Relaxed crystal structures

Ba2Fe2O5 (Pmma), relaxed in r2SCAN+U:
{"group": "Pmma", "cell": {"a": 5.793, "b": 7.841, "c": 5.85}, "sites": [["Ba", "4k", 0.25, 0.2311, 0.7559], ["Fe", "2e", 0.25, 0, 0.2652], ["Fe", "2f", 0.25, 0.5, 0.1988], ["O", "2a", 0, 0, 0], ["O", "2c", 0, 0, 0.5], ["O", "2b", 0, 0.5, 0], ["O", "4k", 0.25, 0.2757, 0.3012]]}

Ba2Fe2O5 (C2/m), relaxed in r2SCAN+U:
{"group": "C2/m", "cell": {"a": 10.243, "b": 5.686, "c": 9.983, "beta": 108.44}, "sites": [["Ba", "2b", 0, 0.5, 0], ["Ba", "2c", 0, 0, 0.5], ["Ba", "4i", 0.2626, 0, 0.2608], ["Fe", "4i", 0.9281, 0, 0.154], ["Fe", "4i", 0.6224, 0, 0.3901], ["O", "2a", 0, 0, 0], ["O", "4i", 0.7535, 0, 0.1637], ["O", "8j", 0.0162, 0.2611, 0.2556], ["O", "2d", 0, 0.5, 0.5], ["O", "4f", 0.25, 0.25, 0.5]]}

BaFe2O4 (Cc), relaxed in r2SCAN+U:
{"group": "Cc", "cell": {"a": 9.46, "b": 5.562, "c": 9.742, "beta": 111.82}, "sites": [["Ba", "4a", 0, 0.2152, 0], ["Fe", "4a", 0.1179, 0.2449, 0.3703], ["Fe", "4a", 0.2444, 0.2364, 0.7481], ["O", "4a", 0.0887, 0.0478, 0.769], ["O", "4a", 0.2085, 0.44, 0.2736], ["O", "4a", 0.2514, 0.1854, 0.5615], ["O", "4a", 0.4371, 0.1565, 0.8857]]}

SrFe2O4 (Pmna), relaxed in r2SCAN+U:
{"group": "Pmna", "cell": {"a": 11.171, "b": 4.239, "c": 4.2}, "sites": [["Sr", "2a", 0, 0, 0], ["Fe", "4g", 0.25, 0.2632, 0.25], ["O", "4e", 0.3483, 0, 0], ["O", "4f", 0.1449, 0.5, 0]]}

Ba2Fe2O5 (Pmma), relaxed in r2SCAN:
{"group": "Pmma", "cell": {"a": 5.77, "b": 7.828, "c": 5.827}, "sites": [["Ba", "4k", 0.25, 0.2319, 0.7561], ["Fe", "2e", 0.25, 0, 0.2651], ["Fe", "2f", 0.25, 0.5, 0.1992], ["O", "2a", 0, 0, 0], ["O", "2c", 0, 0, 0.5], ["O", "2b", 0, 0.5, 0], ["O", "4k", 0.25, 0.2763, 0.299]]}
